Relaxed structures: P6/mmm YCu5(0001) on Fm-3m CaF2(111)

4 cells of YCu5(0001) on 7 of CaF2(111), with [2-1-10] along [2-31]; the film is strained by +1.6% and +1.6% in the plane and −1.1% along its normal. The learned potential PET-MAD placed the film on the substrate, for up to three pairs of terminations. DFT then relaxed up to 6 Å on each side of the interface, with the rest of the substrate held and the rest of the film rigid, and the same atoms of each slab alone.

The strained slab of P6/mmm YCu5(0001) alone (60 Cu and 12 Y atoms), relaxed in r2SCAN+rVV10:
72
Lattice="-1.9187 9.9698 0 -7.6747 -6.6465 0 0 0 23.04" pbc="T T F"
Cu -6.317 -1.878 6.611
Cu -5.341 0.923 6.611
Cu -2.472 1.433 6.611
Cu -7.271 3.105 6.611
Cu -1.5 4.255 6.611
Cu -6.294 5.906 6.611
Cu -3.437 6.419 6.611
Cu -2.465 9.242 6.611
Y -7.264 -4.629 6.752
Y -3.429 -1.313 6.752
Y -8.227 0.357 6.752
Y -4.384 3.671 6.752
Cu -5.346 -2.971 8.588
Cu -7.745 -2.14 8.591
Cu -5.826 -0.478 8.584
Cu -1.509 0.352 8.593
Cu -3.907 1.183 8.589
Cu -6.306 2.014 8.59
Cu -8.704 2.845 8.589
Cu -1.989 2.845 8.58
Cu -6.785 4.506 8.583
Cu -2.468 5.337 8.591
Cu -4.867 6.168 8.591
Cu -2.948 7.83 8.58
Y -7.265 -4.634 10.557
Cu -6.305 -1.865 10.576
Y -3.427 -1.308 10.557
Y -8.223 0.351 10.557
Cu -5.346 0.907 10.576
Cu -2.47 1.462 10.576
Cu -7.266 3.121 10.576
Y -4.388 3.677 10.557
Cu -1.509 4.228 10.576
Cu -6.307 5.893 10.576
Cu -3.427 6.447 10.576
Cu -2.467 9.212 10.576
Cu -5.345 -2.971 12.551
Cu -7.744 -2.14 12.552
Cu -5.827 -0.478 12.552
Cu -1.507 0.353 12.551
Cu -3.907 1.184 12.552
Cu -6.304 2.014 12.551
Cu -8.704 2.845 12.552
Cu -1.99 2.845 12.552
Cu -6.786 4.507 12.552
Cu -2.467 5.338 12.551
Cu -4.866 6.168 12.552
Cu -2.949 7.83 12.552
Cu -6.306 -1.863 14.513
Cu -5.346 0.908 14.512
Cu -2.468 1.46 14.513
Cu -7.265 3.122 14.513
Cu -1.509 4.231 14.512
Cu -6.306 5.893 14.512
Cu -3.428 6.445 14.513
Cu -2.468 9.216 14.512
Y -7.267 -4.634 14.578
Y -3.429 -1.31 14.578
Y -8.226 0.351 14.578
Y -4.389 3.674 14.578
Cu -5.348 -2.971 16.428
Cu -7.745 -2.143 16.427
Cu -5.83 -0.476 16.427
Cu -1.511 0.353 16.428
Cu -3.908 1.18 16.427
Cu -6.307 2.014 16.428
Cu -8.704 2.842 16.427
Cu -1.993 2.847 16.427
Cu -6.79 4.509 16.427
Cu -2.47 5.337 16.428
Cu -4.867 6.165 16.427
Cu -2.952 7.832 16.427

The interface (42 Ca, 60 Cu, 84 F and 12 Y atoms), relaxed in r2SCAN+rVV10:
198
Lattice="-1.9187 9.9698 0 -7.6747 -6.6465 0 0 0 43.2" pbc="T T F"
F -5.752 -3.321 6.95
F -7.67 0.002 6.95
F -3.833 0.002 6.95
F -9.589 3.325 6.95
F -5.752 3.325 6.95
F -1.914 3.325 6.95
F -3.833 6.649 6.95
Ca -7.673 -2.217 7.759
Ca -3.835 -2.217 7.759
Ca -5.754 1.106 7.759
Ca -1.917 1.106 7.759
Ca -7.673 4.429 7.759
Ca -3.835 4.429 7.759
Ca -1.917 7.753 7.759
F -7.67 -4.431 8.549
F -5.752 -1.108 8.549
F -1.914 -1.108 8.549
F -7.67 2.216 8.549
F -3.833 2.216 8.549
F -5.752 5.539 8.549
F -1.914 5.539 8.549
F -7.674 -2.216 10.091
F -3.837 -2.216 10.091
F -5.756 1.107 10.091
F -1.918 1.107 10.091
F -7.674 4.431 10.091
F -3.837 4.43 10.091
F -1.918 7.754 10.091
Ca -7.678 -4.432 10.875
Ca -5.76 -1.108 10.875
Ca -1.922 -1.108 10.875
Ca -7.678 2.215 10.875
Ca -3.841 2.215 10.875
Ca -5.76 5.538 10.875
Ca -1.922 5.538 10.875
F -5.756 -3.325 11.664
F -7.675 -0.002 11.664
F -3.837 -0.002 11.664
F -5.756 3.322 11.664
F -1.919 3.322 11.664
F -3.837 6.645 11.664
F -1.919 9.968 11.664
F -7.675 -4.431 13.235
F -5.756 -1.108 13.235
F -1.919 -1.108 13.235
F -7.675 2.216 13.235
F -3.837 2.216 13.235
F -5.756 5.539 13.235
F -1.919 5.539 13.235
Ca -5.756 -3.323 14.018
Ca -7.675 0 14.018
Ca -3.837 0 14.018
Ca 0 0 14.018
Ca -5.756 3.323 14.018
Ca -1.919 3.323 14.018
Ca -3.837 6.646 14.018
F -7.675 -2.216 14.802
F -3.837 -2.216 14.802
F -5.756 1.108 14.802
F -1.919 1.108 14.802
F -7.675 4.431 14.802
F -3.837 4.431 14.802
F -1.919 7.754 14.802
F -5.756 -3.323 16.368
F -7.675 0 16.368
F -3.837 0 16.368
F 0 0 16.368
F -5.756 3.323 16.368
F -1.919 3.323 16.368
F -3.837 6.646 16.368
Ca -7.675 -2.216 17.151
Ca -3.837 -2.216 17.151
Ca -5.756 1.108 17.151
Ca -1.919 1.108 17.151
Ca -7.675 4.431 17.151
Ca -3.837 4.431 17.151
Ca -1.919 7.754 17.151
F -7.675 -4.431 17.935
F -5.756 -1.108 17.935
F -1.919 -1.108 17.935
F -7.675 2.216 17.935
F -3.837 2.216 17.935
F -5.756 5.539 17.935
F -1.919 5.539 17.935
F -7.671 -2.211 19.498
F -3.836 -2.213 19.5
F -5.756 1.108 19.497
F -1.925 1.11 19.497
F -7.673 4.425 19.498
F -3.84 4.431 19.5
F -1.918 7.752 19.5
Ca -7.675 -4.431 20.278
Ca -5.753 -1.109 20.283
Ca -1.924 -1.102 20.275
Ca -7.678 2.214 20.283
Ca -3.837 2.219 20.284
Ca -5.76 5.531 20.276
Ca -1.911 5.539 20.276
F -5.75 -3.333 21.057
F -7.663 0.003 21.073
F -3.845 0.01 21.073
F -0.012 0 21.057
F -5.76 3.312 21.074
F -1.912 3.333 21.059
F -3.838 6.646 21.053
F -7.674 -4.432 22.599
F -5.746 -1.155 22.62
F -1.93 -1.095 22.612
F -7.722 2.233 22.623
F -3.8 2.251 22.625
F -5.762 5.52 22.614
F -1.902 5.543 22.613
Ca -5.745 -3.34 23.402
Ca -7.655 0.006 23.411
Ca -3.853 0.014 23.412
Ca -0.022 0 23.401
Ca -5.76 3.303 23.415
Ca -1.907 3.342 23.407
Ca -3.838 6.648 23.366
F -5.757 1.108 24.008
F -7.665 -2.262 24.193
F -3.801 -2.241 24.191
F -1.88 1.134 24.196
F -7.722 4.449 24.201
F -3.832 4.481 24.199
F -1.96 7.736 24.197
Cu -6.632 -5.52 26.42
Cu -7.214 -3.011 26.431
Cu -2.902 -2.225 26.413
Cu -1.423 1.881 26.43
Cu -4.264 5.219 26.404
Cu -2.356 6.969 26.404
Cu -5.276 -1.327 26.512
Cu -8.066 1.927 26.515
Cu -3.844 2.72 26.519
Cu -7.625 -0.522 26.578
Cu -3.377 0.281 26.578
Cu -6.189 3.549 26.585
Y -4.763 -3.895 28.301
Y -0.951 -0.559 28.296
Y -5.731 1.107 28.32
Y -1.88 4.441 28.297
Cu -3.81 6.641 28.332
Cu -7.647 -4.441 28.351
Cu -6.673 -1.714 28.429
Cu -3.809 -1.165 28.426
Cu -8.661 0.568 28.424
Cu -2.812 1.698 28.431
Cu -7.706 3.341 28.428
Cu -4.723 3.912 28.427
Cu -6.7 -5.533 30.38
Cu -7.174 -3.064 30.374
Cu -2.839 -2.229 30.371
Cu -5.247 -1.397 30.387
Cu -7.651 -0.561 30.369
Cu -3.326 0.272 30.367
Cu -8.136 1.937 30.382
Cu -1.399 1.939 30.379
Cu -3.808 2.771 30.387
Cu -6.212 3.605 30.368
Cu -4.286 5.275 30.371
Cu -2.387 6.919 30.373
Y -4.77 -3.881 32.302
Y -0.933 -0.558 32.302
Y -5.729 1.104 32.302
Y -1.892 4.427 32.302
Cu -7.648 -4.433 32.357
Cu -6.689 -1.664 32.358
Cu -3.811 -1.11 32.357
Cu -8.607 0.552 32.357
Cu -2.852 1.659 32.358
Cu -7.649 3.321 32.358
Cu -4.77 3.875 32.357
Cu -3.811 6.644 32.358
Cu -6.688 -5.542 34.337
Cu -7.168 -3.05 34.337
Cu -2.851 -2.218 34.337
Cu -5.25 -1.388 34.337
Cu -7.647 -0.557 34.337
Cu -3.331 0.273 34.337
Cu -8.127 1.935 34.337
Cu -1.412 1.936 34.337
Cu -3.81 2.767 34.337
Cu -6.209 3.597 34.337
Cu -4.29 5.258 34.337
Cu -2.372 6.921 34.337
Y -4.772 -3.883 36.078
Y -0.935 -0.559 36.078
Y -5.732 1.102 36.078
Y -1.894 4.425 36.078
Cu -7.649 -4.436 36.327
Cu -6.691 -1.665 36.326
Cu -3.812 -1.113 36.327
Cu -8.608 0.549 36.327
Cu -2.854 1.659 36.326
Cu -7.651 3.32 36.326
Cu -4.771 3.872 36.327
Cu -3.813 6.644 36.326

The strained slab of P6/mmm YCu5(0001) alone (60 Cu and 12 Y atoms), relaxed in r2SCAN+rVV10:
72
Lattice="-1.9187 9.9698 0 -7.6747 -6.6465 0 0 0 23.04" pbc="T T F"
Cu -6.689 -5.539 6.586
Cu -7.169 -3.047 6.585
Cu -2.852 -2.217 6.587
Cu -5.251 -1.385 6.586
Cu -7.649 -0.555 6.586
Cu -3.331 0.276 6.584
Cu -8.129 1.937 6.584
Cu -1.413 1.938 6.587
Cu -3.811 2.768 6.586
Cu -6.21 3.6 6.586
Cu -4.291 5.261 6.585
Cu -2.373 6.923 6.586
Y -4.77 -3.878 8.362
Y -0.933 -0.554 8.363
Y -5.73 1.107 8.362
Y -1.892 4.43 8.362
Cu -7.649 -4.435 8.514
Cu -6.688 -1.659 8.514
Cu -3.812 -1.112 8.514
Cu -8.609 0.55 8.514
Cu -2.851 1.664 8.514
Cu -7.647 3.326 8.513
Cu -4.772 3.873 8.514
Cu -3.81 6.649 8.514
Cu -6.689 -5.54 10.478
Cu -7.168 -3.047 10.473
Cu -2.852 -2.216 10.478
Cu -5.25 -1.386 10.478
Cu -7.648 -0.554 10.478
Cu -3.33 0.277 10.473
Cu -8.127 1.938 10.473
Cu -1.412 1.938 10.478
Cu -3.811 2.769 10.478
Cu -6.209 3.599 10.478
Cu -4.29 5.261 10.473
Cu -2.372 6.922 10.479
Y -4.769 -3.879 12.402
Y -0.932 -0.555 12.402
Y -5.729 1.106 12.402
Y -1.891 4.429 12.402
Cu -7.647 -4.431 12.458
Cu -6.689 -1.662 12.459
Cu -3.81 -1.108 12.458
Cu -8.607 0.554 12.458
Cu -2.851 1.661 12.459
Cu -7.648 3.323 12.459
Cu -4.769 3.877 12.458
Cu -3.811 6.646 12.459
Cu -6.688 -5.539 14.437
Cu -7.168 -3.048 14.438
Cu -2.85 -2.216 14.437
Cu -5.249 -1.385 14.438
Cu -7.647 -0.555 14.437
Cu -3.33 0.276 14.438
Cu -8.127 1.937 14.438
Cu -1.412 1.938 14.438
Cu -3.809 2.769 14.437
Cu -6.209 3.599 14.438
Cu -4.29 5.26 14.438
Cu -2.371 6.923 14.438
Y -4.772 -3.881 16.179
Y -0.934 -0.557 16.179
Y -5.731 1.104 16.179
Y -1.894 4.428 16.179
Cu -7.648 -4.434 16.427
Cu -6.691 -1.662 16.426
Cu -3.811 -1.11 16.427
Cu -8.608 0.551 16.427
Cu -2.853 1.661 16.426
Cu -7.65 3.322 16.426
Cu -4.77 3.874 16.427
Cu -3.813 6.646 16.426
